Relaxed surfaces of CsGaTe2 (I4/mcm)

Miller indices refer to the conventional cell with roughly a = 9.0 Å, c = 7.2 Å. A slab's termination, or an adsorbate's site, needn't be the most stable one. Unless it was free, the lattice is the bulk crystal's, which may come from another functional.

A (110) slab (4 Cs, 4 Ga and 8 Te atoms), relaxed in r2SCAN+rVV10:
16
Lattice="7.1502 0 0 3.5751 6.3856 0 0 0 29.1513" pbc="T T F"
Cs 1.788 0 8.428
Te 7.15 3.193 9.424
Te 3.592 1.228 11.378
Ga 1.79 3.186 11.398
Ga 5.36 3.2 11.398
Te 3.559 5.157 11.378
Te 7.15 3.193 13.362
Cs 1.788 0 14.561
Cs 5.363 0 14.59
Te 3.575 3.193 15.789
Te 7.167 1.228 17.773
Ga 5.365 3.186 17.753
Ga 8.935 3.2 17.753
Te 7.134 5.157 17.773
Te 3.575 3.193 19.728
Cs 5.363 0 20.723

A (101) slab (6 Cs, 6 Ga and 12 Te atoms), relaxed in r2SCAN+rVV10:
24
Lattice="7.3183 0 0 1.7465 7.1069 0 0 0 31.4669" pbc="T T F"
Te 2.154 6.009 7.973
Cs 2.723 2.23 8.165
Te 6.258 3.146 9.345
Ga 7.494 5.399 9.285
Te 6.24 6.729 11.106
Cs 0.926 0.682 11.391
Ga 5.339 4.242 11.593
Te 2.765 3.941 12.05
Te 6.238 3.128 13.81
Ga 3.64 2.871 14.338
Cs 8.239 6.435 14.335
Te 2.797 0.41 14.859
Te 2.775 3.958 16.608
Ga 1.932 1.497 17.129
Cs 6.398 5.04 17.132
Te 6.652 1.24 17.657
Te 2.807 0.427 19.417
Ga 0.233 0.126 19.874
Cs 4.645 3.687 20.076
Te 8.397 4.747 20.361
Te 6.633 1.222 22.121
Ga 7.142 6.077 22.182
Cs 2.849 2.138 23.301
Te 5.164 5.466 23.494

A (301) slab (8 Cs, 8 Ga and 16 Te atoms), relaxed in r2SCAN+rVV10:
32
Lattice="9.0307 0 0 4.5153 11.6371 0 0 0 27.2726" pbc="T T F"
Cs 9.297 8.932 7.762
Te 7.778 2.474 8.133
Te 12.734 9.591 8.963
Ga 8.657 0.356 9.272
Te 10.409 5.71 9.584
Cs 4.506 3.024 9.961
Ga 9.046 3.544 10.202
Te 1.363 1.356 10.908
Te 7.666 8.899 11.043
Cs 4.522 6.641 11.45
Ga 9.058 6.739 11.652
Te 7.612 4.557 12.174
Te 5.918 0.525 12.345
Cs 4.521 9.989 12.829
Ga 9.062 9.996 12.999
Te 3.081 3.826 13.638
Te 10.465 7.811 13.634
Ga 4.484 1.641 14.274
Cs 9.025 1.648 14.443
Te 7.628 11.112 14.928
Te 5.934 7.08 15.098
Ga 4.488 4.898 15.62
Cs 9.024 4.996 15.823
Te 5.88 2.738 16.23
Te 12.183 10.281 16.365
Ga 4.5 8.093 17.07
Cs 9.04 8.614 17.311
Te 3.137 5.928 17.689
Ga 4.889 11.281 18
Te 0.812 2.047 18.309
Te 5.768 9.163 19.14
Cs 4.249 2.705 19.511

A (211) slab (6 Cs, 6 Ga and 12 Te atoms), relaxed in r2SCAN+rVV10:
24
Lattice="7.3183 0 0 2.0788 11.3295 0 0 0 25.1712" pbc="T T F"
Cs 6.733 4.564 7.971
Te 4.815 11.172 8.55
Te 8.295 8.197 8.708
Ga 7.249 10.434 8.883
Te 2.881 4.228 9.266
Te 6.248 1.304 9.723
Cs 4.72 7.427 9.819
Ga 3.649 1.833 10.036
Cs 2.919 9.987 11.656
Ga 1.946 4.399 11.768
Te 6.65 4.851 11.966
Te 2.794 1.993 12.529
Te 6.603 9.336 12.642
Te 2.747 6.478 13.205
Ga 7.451 6.931 13.403
Cs 6.478 1.343 13.515
Ga 5.748 9.497 15.135
Cs 4.677 3.903 15.352
Te 3.149 10.025 15.448
Te 6.516 7.102 15.905
Ga 2.148 0.895 16.288
Te 1.103 3.132 16.463
Te 4.582 0.157 16.621
Cs 2.664 6.766 17.2

A (201) slab (12 Cs, 12 Ga and 24 Te atoms), relaxed in r2SCAN+rVV10:
48
Lattice="9.0307 0 0 0 16.9132 0 0 0 26.3728" pbc="T T F"
Cs 0.199 2.1 8.091
Cs 4.316 10.556 8.091
Te 1.311 7.63 8.237
Te 3.205 16.087 8.237
Te 3.535 3.712 8.364
Te 0.98 12.169 8.364
Ga 4.164 1.425 8.996
Ga 0.351 9.881 8.996
Cs 4.511 6.997 10.142
Cs 0.005 15.453 10.142
Te 7.629 4.68 10.187
Te 5.917 13.137 10.187
Ga 9.026 6.879 10.429
Ga 4.52 15.336 10.429
Te 5.975 0.671 10.681
Te 7.571 9.127 10.681
Te 1.358 1.664 11.942
Te 3.158 10.121 11.942
Cs 4.5 3.922 12.161
Cs 0.016 12.379 12.161
Ga 0.018 3.936 12.294
Ga 4.498 12.393 12.294
Te 1.428 6.185 12.539
Te 3.088 14.641 12.539
Te 5.943 7.094 13.834
Te 7.603 15.55 13.834
Ga 9.013 0.886 14.079
Ga 4.533 9.342 14.079
Cs 4.531 0.899 14.212
Cs 9.015 9.356 14.212
Te 7.673 3.157 14.431
Te 5.873 11.614 14.431
Te 3.056 4.151 15.692
Te 1.459 12.608 15.692
Ga 4.511 6.399 15.944
Ga 0.005 14.856 15.944
Te 1.402 0.142 16.186
Cs 9.026 6.282 16.231
Te 3.114 8.598 16.186
Cs 4.52 14.738 16.231
Ga 4.867 3.397 17.377
Ga 8.679 11.854 17.377
Te 5.495 1.11 18.009
Te 8.051 9.566 18.009
Te 5.826 5.648 18.136
Te 7.72 14.105 18.136
Cs 8.832 2.722 18.282
Cs 4.714 11.179 18.282

A (411) slab (10 Cs, 10 Ga and 20 Te atoms), relaxed in r2SCAN+rVV10:
40
Lattice="11.5186 0 0 3.1178 12.0867 0 0 0 26.6964" pbc="T T F"
Te 5.509 2.025 8.238
Cs 11.693 5.214 8.459
Te 1.172 1.148 8.568
Ga 5.788 4.33 9.328
Te 7.784 5.775 9.551
Ga 3.299 2.096 9.744
Cs 9.244 2.314 9.669
Te 3.398 4.723 10.231
Te 4.095 9.083 10.188
Ga 4.209 11.664 10.706
Te 11.318 8.118 10.751
Cs 10.049 11.726 10.828
Cs 7.733 9.045 11.637
Ga 13.55 9.124 11.805
Te 3.297 0.544 11.886
Te 13.55 11.768 12.244
Te 11.338 3.919 12.356
Te 6.891 2.868 12.745
Cs 5.528 6.52 12.76
Ga 11.284 6.526 12.88
Ga 9.111 3.874 13.816
Cs 3.349 3.88 13.937
Te 1.986 7.532 13.951
Te 9.057 6.481 14.34
Te 9.964 10.719 14.452
Te 5.58 9.856 14.81
Ga 6.846 1.276 14.892
Cs 1.144 1.355 15.059
Te 9.078 2.282 15.945
Cs 13.465 10.76 15.868
Ga 7.786 10.823 15.99
Te 4.782 1.317 16.509
Te 5.479 5.676 16.465
Cs 11.152 8.086 17.028
Ga 5.578 8.304 16.953
Te 12.612 4.625 17.145
Ga 3.089 6.069 17.368
Te 7.705 9.252 18.128
Cs 8.703 5.186 18.238
Te 3.368 8.375 18.459

A (312) slab (10 Cs, 10 Ga and 20 Te atoms), relaxed in r2SCAN+rVV10:
40
Lattice="7.3183 0 0 0.3323 17.8551 0 0 0 27.5364" pbc="T T F"
Te 6.619 15.59 8.273
Te 2.802 0.632 8.668
Cs 3.069 14.381 8.744
Ga 5.576 17.731 8.878
Cs 6.743 5.376 9.002
Te 6.288 1.879 10.149
Te 2.888 4.796 10.233
Te 1.003 8.829 10.398
Ga 3.68 2.3 10.52
Te 4.81 11.678 10.907
Ga 7.275 10.968 11.053
Cs 4.733 7.807 11.434
Cs 1.233 16.672 11.416
Te 1.005 12.993 12.268
Te 4.833 15.905 12.359
Ga 1.957 4.469 12.719
Ga 5.709 13.445 12.687
Te 2.815 1.962 12.995
Te 6.659 4.869 12.999
Cs 2.877 9.994 13.716
Cs 6.52 1.113 13.821
Te 2.738 6.239 14.537
Te 6.582 9.146 14.541
Ga 7.44 6.639 14.818
Ga 4.021 15.518 14.85
Te 4.896 13.058 15.177
Te 1.407 15.969 15.269
Cs 4.664 3.301 16.102
Cs 1.178 12.291 16.121
Ga 2.122 0.139 16.483
Te 4.919 17.285 16.63
Ga 5.717 8.808 17.017
Te 1.076 2.279 17.138
Te 6.509 6.312 17.304
Te 3.109 9.228 17.387
Cs 2.654 5.731 18.534
Ga 4.153 11.232 18.658
Cs 6.66 14.582 18.792
Te 6.596 10.476 18.868
Te 3.11 13.372 19.264

A (111) slab (10 Cs, 10 Ga and 20 Te atoms), relaxed in r2SCAN+rVV10 with the first 14 atoms held:
40
Lattice="11.5186 0 0 -4.4385 10.6291 0 0 0 28.287" pbc="T T F"
Te 4.666 0.728 12.673
Ga -1.11 4.575 12.953
Cs 4.65 4.575 12.953
Cs -3.329 9.89 12.953
Ga 2.43 9.89 12.953
Te 1.093 3.108 13.232
Te 8.207 3.674 14.143
Te -1.126 6.955 14.143
Te 5.987 7.521 15.055
Ga 4.65 0.739 15.334
Cs 10.409 0.739 15.334
Cs 2.43 6.054 15.334
Ga 8.19 6.054 15.334
Te 2.414 9.901 15.614
Te 5.328 0.241 8.096
Cs 3.571 8.074 8.166
Ga 3.377 1.547 8.861
Te 1 0.76 9.423
Te 3.243 4.072 9.408
Cs 7.007 2.96 10.189
Te -1.109 4.59 10.316
Cs -1.018 8.343 10.262
Ga 1.039 3.142 10.574
Te 6.761 6.965 10.643
Ga 4.894 8.251 11.602
Te 9.083 0.171 11.808
Te 2.426 7.474 11.847
Te 4.654 3.155 16.44
Te -2.003 10.458 16.479
Ga 2.186 2.378 16.685
Te 0.319 3.665 17.644
Ga 6.041 7.487 17.713
Cs 8.098 2.286 18.025
Te 8.189 6.04 17.971
Cs 0.073 7.669 18.098
Te 3.837 6.557 18.878
Te 6.08 9.87 18.864
Ga 3.703 9.082 19.426
Cs 3.509 2.556 20.121
Te 1.752 10.388 20.191
